Relaxed structures from a DFT study of interstitial As in Al7BN8 (Cm)

They can include metastable forms and reference structures, such as a clean host or a free molecule. Learned potentials proposed many of the starting structures, and made any amorphous part.

A periodic cell (Al42AsB6N48, charge -3), relaxed in DD-RSH-CAM:
97
Lattice="9.7657 0 0.0055 4.8829 -9.1373 0.0027 -0.0177 0 -10.5579" pbc="T T T"
Al 4.86 -9.117 -10.544
N 7.992 -9.073 -10.519
Al 9.869 -9.093 -10.519
Al 4.968 -6.071 -10.521
N 12.855 -6.06 -10.534
N 7.85 -3.012 -10.453
Al 9.7 -3.038 -10.416
Al 4.929 -3.009 -10.319
N 5.464 -7.618 -9.631
Al 7.349 -7.583 -9.634
N 10.356 -7.553 -9.619
Al 12.231 -7.562 -9.627
N 5.537 -4.607 -9.601
N 10.253 -4.597 -9.571
Al 12.177 -4.574 -9.581
Al 7.361 -4.55 -9.577
Al 7.367 -1.473 -9.581
N 10.283 -1.467 -9.582
Al 2.45 -1.408 -9.551
N 5.544 -1.42 -9.59
N 3.376 -3.011 -9.299
Al 4.816 -4.557 -7.887
Al 4.828 -1.494 -7.869
Al 4.901 -7.582 -7.848
N 7.882 -7.605 -7.829
Al 9.777 -7.629 -7.834
N 12.757 -7.567 -7.807
Al 9.814 -4.577 -7.79
Al 9.81 -1.498 -7.801
N 2.922 -4.924 -7.748
N 7.903 -4.406 -7.742
N 7.903 -1.649 -7.749
N 2.931 -1.133 -7.737
Al 2.552 -3.012 -7.262
N 5.705 -3.036 -7.065
N 5.627 -9.08 -6.993
B 12.186 -6.157 -6.99
N 5.487 -6.061 -6.992
Al 7.326 -6.051 -6.956
N 10.526 -6.134 -6.976
B 7.32 -3.036 -7.019
N 10.448 -3.032 -7.018
B 7.29 -9.087 -6.946
N 5.477 -0.003 -6.949
Al 7.317 -0.02 -6.943
N 7.766 -9.08 -5.478
N 12.703 -6.174 -5.451
N 3.184 -3.046 -5.527
N 7.889 -3.043 -5.404
Al 4.838 -6.087 -5.275
Al 5.025 -3.046 -5.33
Al 9.78 -3.037 -5.292
Al 5.018 -9.121 -5.235
N 12.892 -9.132 -5.23
N 7.972 -6.109 -5.227
Al 9.838 -6.139 -5.243
Al 4.752 -0.047 -5.211
Al 2.479 -4.532 -4.626
N 5.528 -4.576 -4.409
Al 7.374 -4.586 -4.396
N 10.337 -4.569 -4.383
N 5.556 -1.546 -4.407
Al 7.381 -1.499 -4.389
N 10.329 -7.664 -4.323
Al 12.212 -7.66 -4.343
N 5.461 -7.568 -4.323
Al 7.359 -7.632 -4.309
Al 2.523 -1.698 -4.312
N 10.354 -1.547 -4.335
N 3.395 -0.722 -3.013
N 3.221 -4.89 -2.88
B 2.749 -3.534 -2.771
Al 4.928 -7.602 -2.558
Al 9.738 -7.638 -2.563
Al 5.076 -4.585 -2.619
Al 9.709 -4.595 -2.606
Al 5.009 -1.403 -2.625
Al 9.715 -1.45 -2.59
N 12.785 -7.78 -2.491
N 7.798 -4.63 -2.518
N 7.819 -1.353 -2.509
N 7.849 -7.3 -2.441
N 5.526 -9.124 -1.712
N 10.635 -9.073 -1.68
B 12.203 -9.088 -1.7
Al 7.382 -9.031 -1.709
N 5.686 -6.081 -1.701
B 7.305 -6.053 -1.704
N 10.393 -6.068 -1.731
Al 12.239 -6.145 -1.706
Al 7.311 -2.99 -1.653
N 10.055 -3.018 -1.701
N 5.378 -3.002 -1.644
As 2.13 -2.911 -1.062
N 12.77 -9.099 -0.106
N 7.862 -6.04 -0.114
Al 9.743 -6.071 0.006

A periodic cell (Al42AsB6N48, charge -3, atomic moments summing to 1 μB), relaxed in DD-RSH-CAM:
97
Lattice="9.7657 0 0.0055 4.8829 -9.1373 0.0027 -0.0177 0 -10.5579" pbc="T T T"
N 7.988 -9.087 -10.522
Al 9.87 -9.104 -10.523
Al 14.618 -9.118 -10.542
Al 4.967 -6.066 -10.525
N 12.848 -6.055 -10.543
N 7.872 -3.016 -10.423
Al 9.719 -3.037 -10.43
Al 4.927 -3.014 -10.333
N 5.46 -7.618 -9.634
Al 7.346 -7.588 -9.645
N 10.352 -7.556 -9.62
Al 12.227 -7.568 -9.637
N 5.529 -4.607 -9.586
N 10.291 -4.588 -9.586
Al 12.198 -4.586 -9.563
Al 7.354 -4.547 -9.572
Al 7.359 -1.483 -9.576
N 10.301 -1.47 -9.59
N 5.536 -1.427 -9.576
Al 2.453 -1.413 -9.543
N 3.343 -3.013 -9.371
Al 4.9 -7.58 -7.853
Al 4.837 -4.564 -7.87
Al 4.842 -1.487 -7.856
N 7.876 -7.627 -7.829
Al 9.78 -7.627 -7.837
N 12.755 -7.553 -7.813
Al 9.815 -4.569 -7.802
Al 9.807 -1.498 -7.809
N 2.939 -4.9 -7.723
N 7.902 -4.41 -7.736
N 7.898 -1.647 -7.741
N 2.941 -1.154 -7.723
Al 2.541 -3.015 -7.214
N 5.625 -9.08 -6.999
B 7.3 -9.066 -6.973
B 12.194 -6.155 -6.987
N 5.492 -6.071 -6.983
Al 7.33 -6.06 -6.952
N 10.525 -6.125 -6.982
N 5.68 -3.036 -7.036
B 7.32 -3.035 -6.995
N 10.442 -3.03 -7.016
N 10.363 -9.129 -6.94
Al 7.318 -0.011 -6.946
N 7.774 -9.05 -5.505
N 12.703 -6.187 -5.465
N 3.117 -3.035 -5.418
N 7.894 -3.039 -5.4
Al 4.84 -6.083 -5.264
Al 4.988 -3.045 -5.289
Al 9.788 -3.031 -5.286
Al 4.994 -9.107 -5.243
N 12.882 -9.13 -5.231
N 7.973 -6.107 -5.224
Al 9.835 -6.13 -5.244
Al 4.771 -0.027 -5.2
Al 2.455 -4.595 -4.591
N 5.532 -4.574 -4.412
Al 7.372 -4.584 -4.389
N 10.341 -4.563 -4.373
Al 2.514 -1.51 -4.427
N 5.547 -1.541 -4.409
Al 7.367 -1.498 -4.384
Al 12.211 -7.66 -4.332
N 5.46 -7.569 -4.321
Al 7.361 -7.62 -4.29
N 10.331 -7.648 -4.322
N 10.367 -1.529 -4.343
N 3.395 -0.663 -3.066
N 3.242 -5.031 -2.923
B 3.001 -3.61 -2.669
Al 9.721 -7.663 -2.562
Al 4.915 -7.583 -2.553
Al 5.068 -4.565 -2.613
Al 9.705 -4.607 -2.601
Al 4.963 -1.465 -2.624
Al 9.705 -1.434 -2.596
N 12.771 -7.811 -2.487
N 7.8 -4.65 -2.52
N 7.819 -1.345 -2.52
N 7.84 -7.299 -2.43
N 5.509 -9.108 -1.715
N 10.615 -9.102 -1.689
B 12.187 -9.115 -1.722
Al 7.364 -9.05 -1.716
Al 12.217 -6.183 -1.718
N 5.689 -6.072 -1.695
N 10.38 -6.085 -1.729
B 7.3 -6.047 -1.708
N 9.964 -3.017 -1.718
N 5.474 -3.004 -1.61
Al 7.372 -2.993 -1.641
As 2.099 -2.814 -1.245
N 12.762 -9.11 -0.096
N 7.865 -6.038 -0.096
Al 9.744 -6.07 0.006

A periodic cell (Al42AsB6N48, charge +2, atomic moments summing to 0.7 μB), relaxed in r2SCAN:
97
Lattice="9.7657 0 0.0055 4.8829 -9.1373 0.0027 -0.0177 0 -10.5579" pbc="T T T"
N 7.997 -9.136 -10.487
Al 4.993 -6.057 -10.533
N 12.893 -6.074 -10.543
Al 9.909 -3.051 -10.537
N 8.047 -3.042 -10.547
Al 7.439 -1.459 -9.871
N 5.598 -1.55 -9.801
Al 7.335 -7.566 -9.743
N 10.394 -7.59 -9.689
Al 12.249 -7.576 -9.711
Al 2.463 -4.618 -9.65
Al 2.52 -1.573 -9.721
N 5.459 -7.616 -9.616
N 10.347 -4.597 -9.608
N 5.483 -4.516 -9.598
Al 7.367 -4.493 -9.619
N 10.399 -1.491 -9.614
N 3.496 -1.928 -8.075
N 8.025 -7.285 -8.04
Al 5.661 -1.77 -8.003
N 7.752 -1.343 -8.025
Al 4.8 -7.53 -7.89
Al 9.871 -7.499 -7.946
Al 4.877 -4.603 -7.853
Al 9.662 -1.537 -7.911
N 12.665 -7.425 -7.805
N 2.981 -4.754 -7.786
Al 9.837 -4.535 -7.834
N 7.923 -4.373 -7.712
B 3.734 -0.723 -7.425
N 5.115 -0.137 -7.074
N 5.373 -9.114 -6.985
Al 12.257 -9.034 -7.006
N 5.49 -6.1 -6.988
N 10.562 -6.068 -6.978
B 12.176 -6.058 -6.992
Al 2.49 -3.13 -7.003
N 10.404 -2.975 -7.016
Al 7.327 -5.994 -6.944
N 5.787 -3.218 -6.89
As 7.205 -8.681 -6.728
B 7.264 -3.436 -6.724
N 12.722 -6.087 -5.399
N 7.869 -3.1 -5.366
Al 4.843 -6.094 -5.26
N 3.081 -3.023 -5.262
Al 9.773 -3.046 -5.274
N 7.857 -0.005 -5.264
Al 14.608 -9.133 -5.155
N 7.972 -6.094 -5.216
Al 9.851 -6.076 -5.234
Al 4.947 -3.071 -5.203
Al 4.873 -0.014 -5.124
N 7.895 -9.117 -4.914
N 10.361 -7.612 -4.353
Al 2.475 -4.548 -4.365
N 10.367 -4.535 -4.357
N 5.436 -7.592 -4.331
Al 12.22 -7.606 -4.349
N 5.475 -4.611 -4.338
Al 7.351 -4.622 -4.288
N 5.485 -1.541 -4.342
Al 7.34 -1.528 -4.343
N 10.315 -1.54 -4.342
Al 7.313 -7.5 -4.187
Al 2.427 -1.615 -4.235
Al 9.826 -7.575 -2.558
Al 4.935 -4.568 -2.567
Al 9.839 -4.565 -2.572
Al 4.954 -1.548 -2.551
N 12.785 -7.725 -2.542
Al 4.927 -7.613 -2.542
N 7.926 -4.689 -2.505
N 3.029 -4.446 -2.541
N 3.036 -1.687 -2.457
Al 9.815 -1.513 -2.545
N 7.911 -1.397 -2.531
N 7.915 -7.435 -2.418
N 10.575 -9.119 -1.765
B 12.227 -9.09 -1.76
N 5.561 -9.132 -1.722
N 5.696 -6.081 -1.719
B 7.344 -6.06 -1.68
N 10.429 -6.07 -1.71
Al 12.263 -6.076 -1.709
B 2.462 -3.068 -1.712
N 5.55 -3.067 -1.726
Al 7.386 -3.055 -1.705
N 10.59 -3.042 -1.732
Al 2.513 -0.003 -1.687
N 12.803 -9.062 -0.233
N 2.978 -3.099 -0.161
N 7.851 -6.024 -0.135
Al 4.924 -9.118 -0.008
Al 9.899 -9.132 -0.007
Al 9.75 -6.072 -0.009
Al 4.879 -3.057 -0.023

A periodic cell (Al42AsB6N48, atomic moments summing to 0.6 μB), relaxed in r2SCAN:
97
Lattice="9.7657 0 0.0055 4.8829 -9.1373 0.0027 -0.0177 0 -10.5579" pbc="T T T"
Al 9.772 -6.095 -10.551
Al 4.889 -3.043 -10.554
Al 0.037 -0.001 -10.555
Al 5.026 -6.07 -10.526
N 12.929 -6.087 -10.536
N 8.045 -3.051 -10.539
Al 9.908 -3.068 -10.522
Al 7.406 -7.581 -9.82
Al 2.524 -1.556 -9.821
N 10.482 -7.598 -9.706
Al 12.33 -7.601 -9.672
N 5.597 -1.54 -9.706
Al 7.445 -1.537 -9.675
N 5.516 -7.632 -9.623
Al 2.518 -4.611 -9.636
N 10.397 -4.605 -9.613
N 5.514 -4.532 -9.616
Al 7.401 -4.529 -9.632
N 10.398 -1.505 -9.619
N 8.192 -7.062 -8.17
N 3.305 -2.066 -8.165
As 7.871 -9.135 -8.012
Al 9.983 -7.522 -7.933
Al 5.099 -1.615 -7.934
Al 4.952 -7.592 -7.836
N 12.814 -7.541 -7.793
N 3.059 -4.834 -7.774
Al 4.959 -4.576 -7.848
Al 9.84 -4.562 -7.844
N 7.939 -4.302 -7.77
N 7.931 -1.597 -7.796
Al 9.835 -1.546 -7.833
N 5.567 -6.096 -6.979
N 10.654 -6.067 -6.98
B 12.25 -6.098 -6.979
Al 7.4 -5.927 -7.003
Al 2.517 -3.209 -7.004
N 5.769 -3.071 -6.985
B 7.368 -3.037 -6.982
N 10.448 -3.042 -6.976
N 5.494 0 -6.992
Al 7.367 0 -6.956
N 0.666 0 -6.754
B 2.09 0.001 -6.345
N 12.761 -6.114 -5.377
N 7.877 -3.023 -5.379
Al 4.88 -6.089 -5.265
N 8.002 -6.083 -5.267
Al 9.884 -6.091 -5.261
N 3.119 -3.055 -5.269
Al 5.001 -3.047 -5.264
Al 9.762 -3.049 -5.262
Al 4.852 0 -5.252
N 7.903 0 -5.193
N 2.877 -0.002 -5.113
Al 9.72 0 -5.045
N 10.338 -7.632 -4.351
Al 2.498 -4.566 -4.375
N 5.502 -4.587 -4.362
Al 7.38 -4.572 -4.373
N 10.385 -4.55 -4.359
N 5.456 -1.506 -4.354
N 5.456 -7.566 -4.301
Al 12.213 -7.626 -4.329
Al 7.325 -7.487 -4.268
Al 2.441 -1.652 -4.271
N 10.338 -1.571 -4.298
Al 7.33 -1.512 -4.331
Al 9.84 -7.593 -2.562
N 7.93 -4.667 -2.554
Al 4.96 -4.557 -2.583
Al 9.843 -4.581 -2.58
N 3.048 -4.472 -2.556
Al 4.956 -1.544 -2.566
N 12.804 -7.739 -2.507
Al 4.941 -7.601 -2.528
N 7.929 -7.436 -2.515
N 3.045 -1.703 -2.518
Al 9.824 -1.537 -2.524
N 7.922 -1.399 -2.509
Al 2.518 -0.001 -1.807
N 5.741 0 -1.771
N 5.713 -6.071 -1.728
N 10.442 -6.082 -1.715
Al 12.279 -6.091 -1.692
B 7.367 -6.04 -1.731
B 2.484 -3.097 -1.733
N 5.559 -3.055 -1.718
N 10.596 -3.066 -1.724
Al 7.395 -3.048 -1.695
N 0.679 0.001 -1.728
B 7.36 -0.001 -1.732
N 7.886 -6.025 -0.227
N 3.003 -3.113 -0.227
N 3.217 -0.001 -0.156
N 7.939 -0.001 -0.148
Al 5.079 0 -0.018

A periodic cell (Al42AsB6N48, charge -2, atomic moments summing to 0.5 μB), relaxed in r2SCAN:
97
Lattice="9.7657 0 0.0055 4.8829 -9.1373 0.0027 -0.0177 0 -10.5579" pbc="T T T"
Al 4.969 -6.081 -10.553
Al 4.835 -3.048 -10.539
N 2.883 -3.071 -10.39
Al 9.716 -3.061 -10.354
N 7.901 -3.045 -10.43
N 5.474 -7.632 -9.664
Al 7.357 -7.614 -9.69
Al 12.236 -7.613 -9.666
N 10.36 -7.604 -9.644
Al 12.192 -4.684 -9.585
N 5.431 -4.558 -9.614
Al 7.303 -4.55 -9.589
N 10.32 -4.631 -9.586
N 5.443 -1.537 -9.622
Al 7.312 -1.535 -9.604
N 10.319 -1.481 -9.601
Al 2.432 -1.426 -9.635
N 7.898 -7.713 -7.879
Al 4.924 -7.61 -7.885
Al 9.811 -7.649 -7.861
N 3.006 -1.363 -7.862
N 12.778 -7.529 -7.838
N 3.009 -4.771 -7.812
Al 4.922 -4.604 -7.838
Al 9.799 -4.599 -7.816
N 7.895 -4.466 -7.765
N 7.892 -1.657 -7.778
Al 4.92 -1.506 -7.843
Al 9.795 -1.522 -7.832
N 5.658 -9.126 -7.054
B 7.329 -9.114 -7.078
Al 2.488 -3.052 -7.117
N 5.529 -6.119 -6.996
Al 7.369 -6.133 -6.956
N 10.563 -6.125 -7.005
B 12.223 -6.147 -7.012
N 5.71 -3.06 -7.047
B 7.333 -3.067 -6.996
N 10.414 -3.056 -7.019
N 5.512 -0.004 -6.968
Al 7.349 -0.011 -6.965
N 7.815 -9.112 -5.639
N 12.75 -6.162 -5.501
N 3.183 -3.066 -5.463
N 7.914 -3.074 -5.423
Al 5.024 -9.121 -5.272
Al 4.899 -6.111 -5.26
Al 5.046 -3.063 -5.289
Al 9.792 -3.057 -5.281
N 8.038 0 -5.265
N 8.025 -6.162 -5.235
Al 9.886 -6.132 -5.241
Al 4.81 -0.045 -5.208
Al 2.506 -1.494 -4.552
Al 2.505 -4.593 -4.545
Al 12.261 -7.666 -4.36
N 5.589 -4.6 -4.423
Al 7.438 -4.625 -4.379
N 10.384 -4.563 -4.354
N 5.618 -1.544 -4.437
Al 7.448 -1.519 -4.384
N 10.368 -1.542 -4.373
Al 7.452 -7.722 -4.287
N 10.387 -7.658 -4.347
N 5.532 -7.607 -4.342
N 3.423 -0.457 -3.231
N 3.276 -5.022 -2.898
As 3.015 -2.929 -2.727
Al 4.987 -1.497 -2.681
Al 9.764 -7.683 -2.586
Al 4.964 -7.606 -2.579
Al 5.076 -4.584 -2.636
Al 9.861 -1.52 -2.556
N 12.819 -7.852 -2.508
N 7.929 -4.621 -2.518
Al 9.833 -4.599 -2.547
N 7.951 -1.415 -2.518
N 7.892 -7.251 -2.421
Al 7.403 -8.97 -1.771
Al 12.262 -6.219 -1.751
N 5.565 -9.129 -1.719
N 5.728 -6.076 -1.71
N 10.427 -6.129 -1.719
B 7.347 -6.027 -1.702
N 5.601 -3.048 -1.659
Al 7.42 -3.021 -1.654
N 5.767 -0.02 -1.726
B 7.357 -0.027 -1.742
N 10.337 -3.066 -1.509
B 2.066 -2.866 -1.124
N 7.863 -6.038 -0.078
N 7.877 -0.025 -0.097
N 8.016 -9.12 -0.026
Al 9.751 -6.102 -0.003
N 12.873 -6.109 -0.006
Al 5.013 -0.011 -0.006
Al 9.759 -0.005 -0.006
